Relaxed structures from a DFT study of self-trapped holes (a peroxide at charge +2) in amorphous In-Zn oxide (In:Zn = 1:2)

They can include metastable forms and reference structures, such as a clean host or a free molecule. Learned potentials proposed many of the starting structures, and made any amorphous part.

A periodic cell (In24O84Zn48, charge +2), relaxed in r2SCAN:
156
Lattice="12.4829 0 0 0 12.4829 0 0 0 12.4829" pbc="T T T"
O 12.272 11.89 0.01
Zn 2.571 0.039 0.06
In 4.877 7.943 0.286
O 11.635 2.939 0.632
O 8.129 3.764 0.631
O 2.323 4.507 0.593
In 8.413 9.002 0.626
O 8.956 6.831 0.742
Zn 11.442 0.976 0.769
O 7.508 11.168 0.842
Zn 5.612 11.438 0.81
O 9.465 0.911 0.899
O 11.327 8.514 0.879
O 5.096 2.837 1.049
O 2.818 7.768 0.95
O 2.285 10.793 0.985
O 5.689 6.064 1.085
O 2.253 1.618 1.153
Zn 9.758 2.973 1.297
Zn 4.212 4.597 1.439
O 11.358 5.752 1.399
In 0.463 4.484 1.603
O 5.138 9.657 1.671
Zn 6.825 3.137 1.977
Zn 3.989 1.605 2.061
In 0.536 11.261 2.094
Zn 12.245 7.721 2.337
In 8.37 12.242 2.426
O 4.803 12.391 2.481
O 12.216 0.646 2.582
In 9.596 6.056 2.675
O 8.427 9.005 2.695
In 3.55 10.625 2.742
Zn 2.762 7.244 2.839
O 1.006 6.363 2.939
Zn 1.35 1.638 2.96
O 9.811 3.907 3.011
O 7.491 1.567 3.079
O 3.711 5.552 3.148
Zn 5.722 6.138 3.109
Zn 6.56 9.466 3.089
O 12.358 9.652 3.239
O 0.748 3.53 3.437
O 6.234 4.309 3.385
O 9.935 11.474 3.484
O 2.004 11.809 3.536
O 3.565 2.588 3.734
O 10.844 7.42 3.823
In 10.203 9.459 3.753
O 2.942 8.919 3.902
O 6.926 11.29 3.894
Zn 5.931 0.572 3.984
O 5.704 7.894 3.967
Zn 8.772 2.623 4.122
Zn 11.179 0.226 4.162
Zn 11.403 3.554 4.153
O 8.37 6.196 4.319
In 2.634 4.376 4.52
O 2.544 1.89 4.622
Zn 0.069 6.042 4.59
Zn 1.14 9.167 4.676
O 10.538 1.945 4.822
Zn 7.125 7.352 5.191
In 5.999 3.833 5.349
Zn 4.316 8.457 5.305
Zn 1.62 12.005 5.391
O 11.018 4.983 5.49
O 5.694 1.648 5.571
O 0.443 7.658 5.712
Zn 7.368 10.854 5.664
O 8.015 3.214 5.791
Zn 11.02 7.63 5.925
O 10.349 9.574 5.942
O 12.169 12.38 5.871
O 1.314 5.06 5.967
In 8.88 5.193 6.104
O 4.004 3.88 6.157
O 7.22 9.022 6.206
O 6.659 5.698 6.303
O 1.162 10.253 6.29
O 3.725 6.985 6.403
In 3.74 1.74 6.479
O 3.193 12.223 6.54
O 4.555 9.852 6.739
Zn 7.558 1.526 6.766
In 11.231 1.503 6.758
Zn 11.787 10.61 6.866
Zn 12.143 4.778 7.077
In 1.773 6.846 7.119
O 9.649 7.02 7.118
Zn 8.91 8.83 7.121
O 7.067 12.107 7.052
Zn 5.098 11.801 7.232
Zn 5.215 6.282 7.402
In 2.71 10.318 7.638
O 9.482 1.234 7.718
O 11.886 3.095 7.877
Zn 6.111 9.354 7.937
Zn 3.268 4.268 7.989
O 2.52 2.442 8.141
O 8.867 4.69 8.195
O 4.833 1.002 8.424
O 12.246 6.345 8.36
O 2.031 8.481 8.58
O 7.243 2.143 8.686
Zn 9.098 2.904 8.708
O 5.187 4.65 8.711
O 5.514 7.67 8.836
O 11.63 10.19 8.799
O 2.461 5.754 8.872
O 8.107 9.18 8.855
O 12.069 0.524 9.134
Zn 5.465 2.731 9.084
In 9.974 6.285 9.127
In 0.764 2.25 9.218
Zn 7.143 4.997 9.172
O 5.676 10.914 9.16
In 6.984 0.082 9.301
O 2.62 11.392 9.42
Zn 3.288 0.918 9.544
Zn 10.207 0.734 9.558
In 0.141 8.357 9.605
In 3.597 7.488 9.685
In 9.745 9.962 9.838
Zn 0.647 5.407 9.925
O 8.894 11.919 10.014
Zn 7.077 8.006 10.065
O 8.079 6.365 10.241
O 10.621 8.011 10.261
In 0.66 11.659 10.319
O 9.75 2.428 10.534
Zn 4.294 10.825 10.5
O 0.735 3.637 10.728
O 10.879 5.284 10.739
O 4.043 2.732 10.769
Zn 4.706 4.587 10.805
O 1.819 0.986 10.87
O 6.645 4.176 10.947
O 0.635 9.738 11.148
O 0.743 6.909 11.208
O 3.814 9.059 11.156
O 6.984 0.989 11.322
Zn 11.219 3.497 11.286
O 4.04 6.276 11.332
Zn 7.953 2.695 11.418
Zn 5.247 1.651 11.911
Zn 2.231 2.827 11.918
O 9.626 10.227 11.923
O 4.441 12.225 11.936
O 6.803 8.251 11.966
Zn 8.571 12.211 11.98
In 11.011 6.845 12.119
In 7.441 5.703 12.272
Zn 2.254 6.281 12.251
Zn 2.148 9.234 12.267
Zn 11.518 10.093 12.375

A periodic cell (In24O84Zn48, charge +2), relaxed in HSE06:
156
Lattice="12.4829 0 0 0 12.4829 0 0 0 12.4829" pbc="T T T"
O 12.277 11.873 0.049
Zn 2.611 0.047 0.084
In 4.879 7.942 0.269
O 11.641 2.942 0.634
O 8.12 3.756 0.63
O 2.296 4.514 0.582
In 8.407 8.993 0.621
Zn 11.439 0.97 0.794
O 8.938 6.823 0.754
O 11.343 8.497 0.847
Zn 5.616 11.43 0.839
O 9.467 0.908 0.906
O 2.835 7.772 0.934
O 7.515 11.178 0.856
O 2.292 10.793 0.986
O 5.085 2.826 1.069
O 5.684 6.062 1.067
O 2.262 1.623 1.164
Zn 9.762 2.987 1.294
Zn 4.197 4.59 1.428
O 11.338 5.745 1.391
In 0.453 4.512 1.602
O 5.135 9.645 1.677
Zn 6.815 3.14 1.987
Zn 3.986 1.595 2.092
In 0.56 11.268 2.102
Zn 12.225 7.738 2.335
In 8.375 12.245 2.427
O 4.79 12.373 2.502
O 12.237 0.637 2.598
In 9.593 6.065 2.681
O 8.437 9.013 2.677
In 3.549 10.599 2.739
Zn 2.753 7.242 2.82
Zn 1.319 1.706 2.936
O 0.993 6.38 2.914
O 9.795 3.922 3.006
O 7.497 1.56 3.079
O 3.696 5.543 3.138
Zn 5.703 6.138 3.093
Zn 6.568 9.46 3.09
O 12.344 9.666 3.224
O 0.732 3.57 3.433
O 6.233 4.316 3.401
O 9.923 11.476 3.488
O 2.01 11.732 3.561
In 10.197 9.468 3.747
O 3.49 2.57 3.756
O 10.833 7.435 3.807
O 2.942 8.903 3.9
O 6.939 11.284 3.901
Zn 5.947 0.558 3.989
O 5.708 7.888 3.975
Zn 8.764 2.635 4.121
Zn 11.18 0.217 4.159
Zn 11.381 3.571 4.15
O 8.396 6.202 4.34
In 2.651 4.388 4.528
O 2.514 1.876 4.633
Zn 0.097 6.054 4.586
Zn 1.137 9.183 4.67
O 10.534 1.946 4.803
Zn 7.123 7.343 5.195
Zn 4.308 8.457 5.313
In 6.006 3.838 5.356
Zn 1.617 12.009 5.402
O 11.022 5 5.487
O 5.683 1.661 5.561
O 0.439 7.663 5.713
Zn 7.376 10.849 5.672
O 8.015 3.221 5.796
Zn 11.005 7.623 5.903
O 10.328 9.562 5.919
O 12.153 12.379 5.879
O 1.333 5.078 5.951
O 4.01 3.872 6.148
In 8.882 5.198 6.115
O 7.215 9.02 6.217
O 6.66 5.691 6.309
O 1.157 10.255 6.299
O 3.716 6.99 6.415
In 3.739 1.74 6.477
O 3.179 12.237 6.561
In 11.21 1.508 6.723
Zn 7.532 1.532 6.769
O 4.533 9.861 6.761
Zn 11.772 10.592 6.858
O 7.063 12.11 7.05
Zn 12.155 4.774 7.063
In 1.768 6.857 7.119
O 9.657 7.01 7.132
Zn 8.904 8.808 7.126
Zn 5.089 11.804 7.262
Zn 5.212 6.282 7.403
In 2.692 10.328 7.646
O 9.501 1.232 7.723
O 11.931 3.061 7.821
Zn 6.104 9.354 7.942
Zn 3.272 4.266 7.985
O 2.525 2.44 8.144
O 8.88 4.69 8.199
O 4.833 1.018 8.407
O 12.251 6.329 8.352
O 2.021 8.485 8.583
O 7.251 2.13 8.687
Zn 9.1 2.898 8.704
O 5.196 4.64 8.703
O 5.505 7.671 8.841
O 11.58 10.138 8.77
O 2.471 5.767 8.855
O 8.112 9.172 8.864
Zn 5.479 2.723 9.102
In 9.978 6.282 9.136
O 12.093 0.507 9.203
In 0.765 2.235 9.194
Zn 7.155 4.998 9.176
O 5.695 10.933 9.165
In 7.013 0.077 9.297
O 2.628 11.397 9.426
Zn 3.294 0.932 9.535
Zn 10.218 0.728 9.556
In 0.132 8.367 9.603
In 3.59 7.497 9.674
In 9.739 9.949 9.84
Zn 0.653 5.414 9.916
O 8.904 11.911 10.019
Zn 7.077 7.997 10.07
O 8.085 6.361 10.256
O 10.625 7.998 10.264
In 0.702 11.687 10.38
O 9.76 2.429 10.526
Zn 4.308 10.832 10.501
O 0.732 3.622 10.688
O 10.88 5.288 10.743
O 4.059 2.739 10.77
Zn 4.717 4.601 10.779
O 1.847 0.99 10.888
O 6.653 4.18 10.945
O 3.82 9.06 11.144
O 0.635 9.757 11.13
O 0.751 6.918 11.189
O 6.988 0.993 11.307
Zn 11.232 3.496 11.28
O 4.039 6.286 11.311
Zn 7.963 2.692 11.413
Zn 5.253 1.655 11.917
Zn 2.224 2.828 11.909
O 9.612 10.202 11.915
O 4.464 12.223 11.948
O 6.796 8.272 11.97
Zn 8.559 12.211 11.984
In 11.006 6.839 12.115
Zn 2.262 6.29 12.236
In 7.448 5.686 12.279
Zn 2.158 9.245 12.253
Zn 11.507 10.087 12.359

A periodic cell (In24O84Zn48, charge +1, net moment 1 μB), relaxed in HSE06:
156
Lattice="12.4829 0 0 0 12.4829 0 0 0 12.4829" pbc="T T T"
Zn 2.614 0.077 0.115
O 12.295 11.884 0.095
In 4.893 7.941 0.273
O 11.618 2.955 0.627
O 8.089 3.76 0.621
O 2.291 4.54 0.592
In 8.407 9 0.61
O 8.957 6.827 0.734
Zn 11.456 0.986 0.818
O 11.407 8.498 0.827
O 7.505 11.166 0.836
Zn 5.601 11.444 0.827
O 9.47 0.91 0.934
O 2.854 7.765 0.926
O 2.294 10.807 1.027
O 5.045 2.818 1.123
O 5.702 6.055 1.08
O 2.227 1.65 1.163
Zn 9.731 2.98 1.271
Zn 4.205 4.611 1.363
O 11.349 5.758 1.385
In 0.435 4.489 1.562
O 5.128 9.657 1.679
Zn 6.792 3.14 1.986
In 0.566 11.32 2.138
Zn 3.89 1.692 2.235
Zn 12.256 7.749 2.332
In 8.333 12.235 2.417
O 4.751 12.42 2.47
O 12.23 0.685 2.641
In 9.591 6.066 2.661
O 8.442 8.992 2.668
Zn 2.778 7.277 2.816
In 3.55 10.653 2.767
O 1.027 6.404 2.92
O 9.745 3.919 2.992
O 7.453 1.538 3.095
Zn 1.318 1.722 3.091
O 3.712 5.552 3.087
Zn 5.715 6.072 3.121
Zn 6.564 9.431 3.068
O 12.36 9.686 3.237
O 0.645 3.641 3.428
O 9.9 11.454 3.428
O 6.215 4.245 3.471
O 2.015 11.814 3.607
In 10.209 9.463 3.741
O 10.841 7.424 3.782
O 3.024 2.371 3.906
O 2.958 8.939 3.901
O 6.89 11.261 3.891
Zn 5.898 0.539 3.971
O 5.721 7.855 3.959
Zn 11.076 0.254 4.131
Zn 8.719 2.634 4.115
Zn 11.324 3.568 4.146
O 8.403 6.177 4.336
In 2.593 4.407 4.383
Zn 0.106 6.048 4.57
Zn 1.151 9.2 4.686
O 10.476 1.961 4.834
Zn 7.123 7.311 5.192
Zn 4.354 8.512 5.303
In 5.948 3.72 5.421
Zn 1.444 12.039 5.434
O 5.368 1.537 5.549
O 11.011 4.996 5.504
O 0.974 1.583 5.586
O 0.442 7.674 5.706
Zn 7.261 10.811 5.681
O 7.949 3.131 5.822
O 11.924 12.184 5.848
O 1.347 5.096 5.914
Zn 11 7.566 5.878
O 10.338 9.503 5.903
In 3.211 1.852 6.015
O 3.925 3.896 6.054
In 8.862 5.155 6.114
O 7.205 8.984 6.22
O 6.659 5.631 6.298
O 1.201 10.276 6.325
O 3.754 7.042 6.397
O 3.177 12.328 6.492
In 11.498 1.591 6.655
O 4.63 9.984 6.656
Zn 7.949 1.446 6.875
Zn 11.768 10.489 6.89
Zn 5.13 12.387 6.901
O 7.108 12.157 7.016
Zn 12.188 4.806 7.061
In 1.807 6.876 7.093
O 9.65 6.978 7.113
Zn 8.907 8.787 7.101
Zn 5.245 6.317 7.375
In 2.828 10.405 7.58
O 9.755 1.302 7.682
O 11.964 3.15 7.936
Zn 3.312 4.236 7.937
Zn 6.063 9.461 7.938
O 2.642 2.389 8.114
O 8.91 4.679 8.195
O 12.294 6.374 8.346
O 5.243 4.545 8.626
O 2.081 8.511 8.55
O 5.047 0.85 8.683
O 7.432 2.081 8.727
Zn 9.285 2.927 8.739
O 2.517 5.747 8.807
O 5.508 7.685 8.802
O 8.214 9.141 8.849
O 11.631 10.141 8.801
Zn 5.616 2.665 8.853
O 12.185 0.51 9.136
In 9.983 6.318 9.129
In 0.867 2.243 9.2
Zn 7.191 4.991 9.164
In 6.971 0.017 9.374
O 5.934 10.703 9.45
O 2.715 11.387 9.391
Zn 10.303 0.706 9.511
Zn 3.378 0.96 9.57
In 0.192 8.368 9.597
In 3.607 7.502 9.67
Zn 0.691 5.407 9.883
In 9.775 9.96 9.855
Zn 7.071 8.064 10.033
O 8.959 11.937 10.016
O 8.08 6.397 10.216
O 10.674 8.006 10.269
In 0.775 11.668 10.307
Zn 4.354 10.817 10.504
O 9.818 2.397 10.557
O 0.771 3.633 10.7
Zn 4.722 4.533 10.702
O 10.883 5.294 10.726
O 3.999 2.733 10.84
O 1.86 0.962 10.86
O 6.673 4.198 10.92
O 0.676 9.776 11.129
O 0.793 6.912 11.157
O 3.823 9.039 11.162
Zn 11.274 3.501 11.257
O 4.073 6.242 11.275
O 6.996 0.999 11.372
Zn 7.967 2.693 11.372
Zn 5.237 1.66 11.941
Zn 2.254 2.824 11.946
O 9.635 10.206 11.931
O 4.447 12.224 11.948
O 6.814 8.216 11.967
Zn 8.585 12.233 11.984
In 11.031 6.845 12.102
In 7.444 5.716 12.246
Zn 2.295 6.291 12.213
Zn 2.183 9.271 12.281
Zn 11.541 10.111 12.368
